Relaxed surfaces of ZrFe2 (Fd-3m)

Miller indices refer to the conventional cell with roughly a = 7.1 Å. A slab's termination, or an adsorbate's site, needn't be the most stable one. Unless it was free, the lattice is the bulk crystal's, which may come from another functional.

A (111) slab (12 Fe and 6 Zr atoms, net moment 23.4 μB), relaxed in r2SCAN with the first 6 atoms held:
18
Lattice="5.0211 0 0 -2.5105 4.3484 0 0 0 25.7617" pbc="T T F"
Fe 0 1.449 11.6
Fe 2.511 1.449 11.6
Fe 1.255 3.624 11.6
Zr -1.255 3.624 13.137
Fe 3.766 0.725 13.65
Zr 1.255 2.174 14.162
Fe 1.255 0.713 7.594
Fe -0.01 2.905 7.594
Fe 2.52 2.905 7.594
Zr 3.766 0.725 8.916
Fe 1.255 2.174 9.559
Zr -1.255 3.624 10.075
Fe 2.517 0.003 15.706
Fe 5.015 0.003 15.706
Fe 3.766 2.167 15.706
Zr 1.255 2.174 17.192
Fe -1.255 3.624 17.726
Zr 3.766 0.725 18.191

A (111) slab (24 Fe and 12 Zr atoms, net moment 45.7 μB), relaxed in r2SCAN with the first 16 atoms held:
36
Lattice="5.0211 0 0 0 8.6968 0 0 0 27.2991" pbc="T T F"
Zr 1.255 3.624 11.6
Zr 3.766 7.972 11.6
Fe 1.255 0.725 12.112
Fe 3.766 5.073 12.112
Zr 3.766 2.174 12.625
Zr 1.255 6.523 12.625
Fe 0 0 14.162
Fe 2.511 0 14.162
Fe 1.255 2.174 14.162
Fe 0 4.348 14.162
Fe 2.511 4.348 14.162
Fe 3.766 6.523 14.162
Zr 3.766 2.174 15.699
Zr 1.255 6.523 15.699
Fe 1.255 3.624 16.212
Fe 3.766 7.972 16.212
Zr 1.255 0.696 7.643
Fe 3.766 2.043 8.115
Fe 1.255 6.664 8.104
Zr 1.255 3.726 8.53
Zr 3.766 7.812 8.554
Fe 3.766 3.633 10.036
Fe 0.009 1.449 10.064
Fe 2.502 1.449 10.064
Fe 2.511 5.783 10.071
Fe 5.02 5.783 10.071
Fe 1.255 7.977 10.102
Zr 1.255 0.722 16.653
Zr 3.766 5.072 16.906
Fe 3.766 0.736 18.241
Fe 0.032 2.822 18.209
Fe 2.479 2.822 18.209
Fe 0.049 7.306 18.217
Fe 2.461 7.306 18.217
Fe 1.255 5.086 18.265
Zr 1.255 0.729 19.646

A (311) slab (40 Fe and 20 Zr atoms, net moment 76.4 μB), relaxed in r2SCAN:
60
Lattice="5.0211 0 0 0 16.653 0 0 0 25.705" pbc="T T F"
Fe 3.766 3.357 7.671
Zr 1.255 7.18 8.289
Zr 3.766 15.597 8.308
Fe 3.766 5.608 8.609
Fe 2.543 1.509 8.689
Fe 4.988 1.509 8.689
Fe 0.006 9.778 8.666
Fe 2.504 9.778 8.666
Fe 1.255 14.032 8.654
Zr 1.255 4.097 8.819
Zr 3.766 12.488 8.808
Fe 3.766 7.897 9.616
Fe 1.255 16.287 9.658
Zr 1.255 11.742 10.417
Zr 3.766 3.4 10.495
Fe 0.009 6.04 10.698
Fe 2.501 6.04 10.698
Fe 3.766 10.21 10.691
Fe 2.524 14.389 10.69
Fe 5.008 14.389 10.69
Fe 1.255 1.891 10.761
Zr 3.766 0.369 11.04
Zr 1.255 8.685 10.975
Fe 3.766 12.493 11.731
Fe 1.255 4.162 11.787
Zr 3.766 7.934 12.573
Zr 1.255 16.267 12.622
Fe 2.513 10.596 12.817
Fe 5.019 10.596 12.817
Fe 2.513 2.272 12.888
Fe 5.019 2.272 12.888
Fe 1.255 6.434 12.852
Fe 3.766 14.761 12.852
Zr 3.766 4.934 13.132
Zr 1.255 13.255 13.083
Fe 1.255 8.706 13.918
Fe 3.766 0.375 13.974
Zr 1.255 4.183 14.73
Zr 3.766 12.499 14.665
Fe 1.255 10.978 14.944
Fe 3.766 2.658 15.014
Fe 0.009 6.829 15.007
Fe 2.501 6.829 15.007
Fe 2.524 15.132 15.015
Fe 5.008 15.132 15.015
Zr 3.766 9.468 15.21
Zr 1.255 1.126 15.288
Fe 1.255 13.235 16.047
Fe 3.766 4.971 16.089
Zr 3.766 0.381 16.897
Zr 1.255 8.771 16.885
Fe 0.006 3.09 17.039
Fe 2.504 3.09 17.039
Fe 2.543 11.359 17.016
Fe 4.988 11.359 17.016
Fe 3.766 7.26 17.096
Fe 1.255 15.489 17.051
Zr 1.255 5.688 17.416
Zr 3.766 13.924 17.397
Fe 3.766 9.511 18.034

A (110) slab (20 Fe and 10 Zr atoms, net moment 37.5 μB), relaxed in r2SCAN with the first 12 atoms held:
30
Lattice="5.0211 0 0 0 7.1009 0 0 0 26.2974" pbc="T T F"
Fe 0 0 11.266
Fe 2.511 0 11.266
Zr 1.255 2.663 11.266
Zr 3.766 4.438 11.266
Fe 3.766 1.775 12.521
Fe 1.255 5.326 12.521
Zr 1.255 0.888 13.776
Fe 0 3.55 13.776
Fe 2.511 3.55 13.776
Zr 3.766 6.213 13.776
Fe 3.766 1.775 15.032
Fe 1.255 5.326 15.032
Fe 3.766 1.782 7.627
Fe 1.255 5.319 7.627
Zr 1.255 0.941 8.717
Zr 3.766 6.16 8.717
Fe 0 3.55 8.794
Fe 2.511 3.55 8.794
Fe 3.766 1.764 10.001
Fe 1.255 5.337 10.001
Fe 0 0 16.309
Fe 2.511 0 16.309
Zr 1.255 2.661 16.27
Zr 3.766 4.44 16.27
Fe 3.766 1.732 17.572
Fe 1.255 5.369 17.572
Fe 0 3.55 18.629
Fe 2.511 3.55 18.629
Zr 1.255 0.929 18.784
Zr 3.766 6.172 18.784

A (100) slab (24 Fe and 12 Zr atoms, net moment 45.5 μB), relaxed in r2SCAN:
36
Lattice="7.1009 0 0 0 7.1009 0 0 0 25.6513" pbc="T T F"
Zr 6.213 0.888 7.7
Fe 3.609 0.075 8.476
Fe 1.716 1.7 8.476
Fe 7.026 3.491 8.477
Fe 5.401 5.386 8.477
Zr 4.3 2.801 9.232
Zr 1.025 6.075 9.232
Fe 5.34 0.018 10.173
Fe 7.086 1.757 10.173
Fe 1.77 3.543 10.188
Fe 3.555 5.333 10.188
Zr 6.213 4.438 11.047
Zr 2.663 0.888 11.053
Fe 5.32 1.782 11.937
Fe 3.548 3.554 11.948
Fe 1.778 5.322 11.948
Fe 0.006 7.094 11.937
Zr 0.875 2.663 12.826
Zr 4.451 6.213 12.826
Fe 1.778 0.004 13.703
Fe 3.548 1.772 13.703
Fe 5.32 3.544 13.714
Fe 0.006 5.332 13.714
Zr 6.213 0.888 14.604
Zr 2.663 4.438 14.598
Fe 1.77 1.782 15.463
Fe 7.086 3.568 15.479
Fe 5.34 5.308 15.479
Fe 3.555 7.094 15.463
Zr 4.3 2.525 16.42
Zr 1.025 6.351 16.42
Fe 7.026 1.835 17.174
Fe 1.716 3.626 17.175
Fe 3.609 5.25 17.175
Fe 5.401 7.041 17.174
Zr 6.213 4.438 17.951

A (331) slab (56 Fe and 28 Zr atoms, net moment 106.2 μB), relaxed in r2SCAN:
84
Lattice="5.0211 0 0 0 21.8864 0 0 0 26.4034" pbc="T T F"
Fe 3.766 2.685 7.639
Zr 3.766 7.275 7.877
Zr 1.255 18.258 7.852
Fe 2.529 4.702 8.419
Fe 5.002 4.702 8.419
Fe 3.766 10.11 8.419
Fe 0.005 15.653 8.428
Fe 2.506 15.653 8.428
Fe 1.255 21.084 8.424
Zr 1.255 2.091 8.891
Zr 3.766 12.943 8.876
Fe 3.766 17.628 9.142
Fe 1.255 6.65 9.176
Zr 3.766 0.225 9.256
Zr 1.255 11.082 9.281
Fe 1.255 14.045 9.87
Fe 2.516 19.595 9.943
Fe 5.015 19.595 9.943
Fe 3.766 3.175 9.958
Fe 0.002 8.631 9.984
Fe 2.508 8.631 9.984
Zr 3.766 6.074 10.639
Zr 1.255 16.992 10.577
Fe 1.255 21.622 10.742
Fe 3.766 10.649 10.764
Zr 3.766 15.242 10.927
Zr 1.255 4.333 11.001
Fe 2.513 12.651 11.512
Fe 5.019 12.651 11.512
Fe 0.001 1.732 11.556
Fe 2.509 1.732 11.556
Fe 1.255 7.222 11.628
Fe 3.766 18.161 11.569
Zr 1.255 10.089 12.197
Zr 3.766 21.043 12.163
Fe 3.766 3.731 12.412
Fe 1.255 14.662 12.353
Zr 3.766 8.377 12.641
Zr 1.255 19.313 12.585
Fe 1.255 0.288 13.202
Fe 2.512 5.766 13.237
Fe 5.019 5.766 13.237
Fe 3.766 11.231 13.202
Fe 2.512 16.696 13.167
Fe 5.019 16.696 13.167
Zr 1.255 3.15 13.818
Zr 3.766 14.086 13.763
Fe 3.766 18.731 13.992
Fe 1.255 7.801 14.051
Zr 3.766 1.419 14.241
Zr 1.255 12.374 14.206
Fe 3.766 4.301 14.834
Fe 1.255 15.24 14.775
Fe 0.001 20.73 14.847
Fe 2.509 20.73 14.847
Fe 2.513 9.811 14.892
Fe 5.019 9.811 14.892
Zr 1.255 18.129 15.402
Zr 3.766 7.221 15.476
Fe 3.766 11.814 15.639
Fe 1.255 0.841 15.661
Zr 1.255 5.471 15.826
Zr 3.766 16.389 15.765
Fe 0.002 13.831 16.419
Fe 2.508 13.831 16.419
Fe 3.766 19.287 16.445
Fe 2.516 2.867 16.46
Fe 5.015 2.867 16.46
Fe 1.255 8.417 16.534
Zr 3.766 0.351 17.147
Zr 1.255 11.38 17.123
Fe 1.255 15.812 17.227
Fe 3.766 4.834 17.261
Zr 3.766 9.519 17.528
Zr 1.255 20.371 17.512
Fe 1.255 1.378 17.979
Fe 0.005 6.809 17.975
Fe 2.506 6.809 17.975
Fe 3.766 12.352 17.985
Fe 2.529 17.76 17.984
Fe 5.002 17.76 17.984
Zr 3.766 15.188 18.526
Zr 1.255 4.204 18.551
Fe 3.766 19.777 18.764

A (211) slab (64 Fe and 32 Zr atoms, net moment 123.5 μB), relaxed in r2SCAN:
96
Lattice="5.0211 0 0 0 24.5982 0 0 0 26.5957" pbc="T T F"
Fe 0.037 2.068 7.658
Fe 2.474 2.068 7.658
Zr 1.255 7.775 8.219
Zr 1.255 20.079 8.239
Zr 1.255 4.639 8.255
Fe 3.766 6.179 8.319
Zr 1.255 16.97 8.331
Fe 3.766 18.443 8.339
Fe 1.255 24.527 8.264
Fe 1.255 12.245 8.355
Fe 0.032 10.234 9.028
Fe 2.479 10.234 9.028
Fe 0.039 22.5 9.047
Fe 2.472 22.5 9.047
Zr 3.766 0.423 9.535
Zr 3.766 12.762 9.579
Fe 1.255 14.355 9.634
Fe 1.255 2.029 9.687
Zr 3.766 3.585 9.683
Fe 3.766 8.211 9.674
Zr 3.766 15.908 9.717
Fe 3.766 20.497 9.694
Fe 0.012 6.155 10.388
Fe 2.499 6.155 10.388
Fe 0.013 18.459 10.411
Fe 2.498 18.459 10.411
Fe 1.255 4.102 11.114
Zr 1.255 8.698 11.146
Fe 3.766 10.246 11.134
Zr 1.255 11.793 11.123
Fe 1.255 16.396 11.094
Zr 1.255 24.076 11.138
Zr 1.255 20.983 11.173
Fe 3.766 22.526 11.158
Fe 2.513 2.04 11.84
Fe 5.018 2.04 11.84
Fe 2.516 14.344 11.814
Fe 5.015 14.344 11.814
Fe 3.766 12.308 12.532
Zr 3.766 4.609 12.572
Fe 1.255 6.15 12.575
Zr 3.766 7.67 12.577
Zr 3.766 16.911 12.588
Fe 1.255 18.442 12.595
Zr 3.766 19.962 12.598
Fe 3.766 24.594 12.56
Fe 0.001 10.254 13.289
Fe 2.51 10.254 13.289
Fe 2.511 22.543 13.306
Fe 5.02 22.543 13.306
Zr 1.255 0.529 14.018
Fe 3.766 2.05 14.02
Zr 1.255 3.591 14.024
Fe 1.255 8.204 14.035
Zr 1.255 12.835 13.997
Fe 3.766 14.355 14.001
Zr 1.255 15.887 14.008
Fe 1.255 20.489 14.064
Fe 0.003 6.159 14.755
Fe 2.508 6.159 14.755
Fe 0.006 18.453 14.782
Fe 2.505 18.453 14.782
Fe 1.255 10.272 15.438
Zr 3.766 11.814 15.422
Zr 3.766 24.099 15.45
Fe 3.766 4.097 15.481
Zr 3.766 8.722 15.458
Fe 3.766 16.401 15.502
Zr 3.766 21.005 15.473
Fe 1.255 22.551 15.462
Fe 2.523 2.044 16.208
Fe 5.009 2.044 16.208
Fe 2.523 14.338 16.184
Fe 5.008 14.338 16.184
Zr 1.255 4.614 16.913
Fe 3.766 6.171 16.909
Fe 1.255 12.3 16.902
Zr 1.255 16.89 16.878
Fe 1.255 24.586 16.922
Fe 3.766 18.443 16.962
Zr 1.255 20.035 17.017
Zr 1.255 7.776 17.061
Fe 2.55 10.297 17.548
Fe 4.982 10.297 17.548
Fe 2.542 22.564 17.567
Fe 4.989 22.564 17.567
Fe 3.766 20.553 18.24
Fe 1.255 2.02 18.277
Zr 3.766 3.561 18.34
Fe 3.766 8.271 18.331
Fe 1.255 14.355 18.257
Zr 3.766 15.828 18.265
Zr 3.766 0.425 18.377
Zr 3.766 12.718 18.357
Fe 2.547 6.131 18.938
Fe 4.984 6.131 18.938

A (210) slab (56 Fe and 28 Zr atoms, net moment 106.4 μB), relaxed in r2SCAN:
84
Lattice="8.6968 0 0 -2.8989 12.9644 0 0 0 26.1146" pbc="T T F"
Fe 3.74 0.221 7.626
Fe 7.896 0.28 7.683
Zr 0.073 4.473 8.021
Zr 2.946 11.312 7.953
Fe 5.813 1.249 8.422
Fe -0.024 7.769 8.445
Fe 5.769 11.071 8.386
Fe 2.874 4.569 8.466
Zr 5.754 4.169 8.723
Zr -0.053 10.672 8.69
Fe 3.655 2.248 9.14
Fe 2.117 8.798 9.147
Fe 7.924 2.243 9.152
Fe 6.525 8.76 9.165
Zr 1.453 0.42 9.404
Zr 4.316 6.89 9.406
Fe 7.219 6.445 9.794
Fe 1.454 3.212 9.913
Fe 4.33 9.735 9.885
Fe 1.451 12.943 9.906
Zr 1.418 6.154 10.247
Zr 4.361 12.648 10.344
Fe -0.742 4.196 10.684
Fe 3.641 4.211 10.669
Fe -2.17 10.713 10.667
Fe 2.162 10.703 10.681
Zr 5.792 2.271 11.136
Zr -0.02 8.748 11.087
Fe 5.79 5.194 11.435
Fe 0.008 1.944 11.511
Fe 2.899 8.43 11.461
Fe -0.008 11.667 11.46
Zr 2.888 1.612 11.882
Zr 5.788 8.095 11.851
Fe -0.739 6.15 12.243
Fe 3.626 6.163 12.222
Fe -2.169 12.65 12.271
Fe 2.166 12.632 12.291
Zr 1.446 4.213 12.647
Zr 4.354 10.692 12.682
Fe 1.446 7.129 13.018
Fe 7.251 0.649 13.097
Fe 4.348 3.889 13.057
Fe -1.449 10.371 13.057
Zr 1.444 10.051 13.433
Zr 7.251 3.565 13.468
Fe -0.73 8.093 13.843
Fe 3.632 8.111 13.823
Fe 0.739 1.629 13.872
Fe 5.071 1.615 13.892
Zr 5.808 6.166 14.233
Zr 0.01 12.648 14.263
Fe -0.008 5.835 14.604
Fe 2.907 2.585 14.68
Fe 5.806 9.076 14.655
Fe 2.899 12.312 14.654
Zr 2.905 5.507 14.979
Zr 5.817 11.995 15.028
Fe 0.742 3.583 15.431
Fe 5.056 3.567 15.446
Fe -0.729 10.03 15.448
Fe 3.636 10.04 15.434
Zr 1.437 8.095 15.77
Zr 7.278 1.625 15.868
Fe 7.243 4.567 16.202
Fe 4.347 7.8 16.208
Fe 1.468 11.008 16.23
Fe 1.477 1.334 16.321
Zr 4.381 0.888 16.709
Zr -1.453 7.359 16.711
Fe -0.728 11.983 16.95
Fe 0.773 5.536 16.962
Fe 5.042 5.531 16.975
Fe 3.681 11.945 16.968
Zr 2.942 3.61 17.391
Zr 5.851 10.071 17.425
Fe 5.823 3.21 17.648
Fe 0.024 0.009 17.669
Fe 2.884 6.529 17.692
Fe 0.029 9.672 17.728
Zr -0.073 3.306 18.093
Zr 2.851 9.431 18.162
Fe 0.801 7.499 18.432
Fe 4.957 7.558 18.489
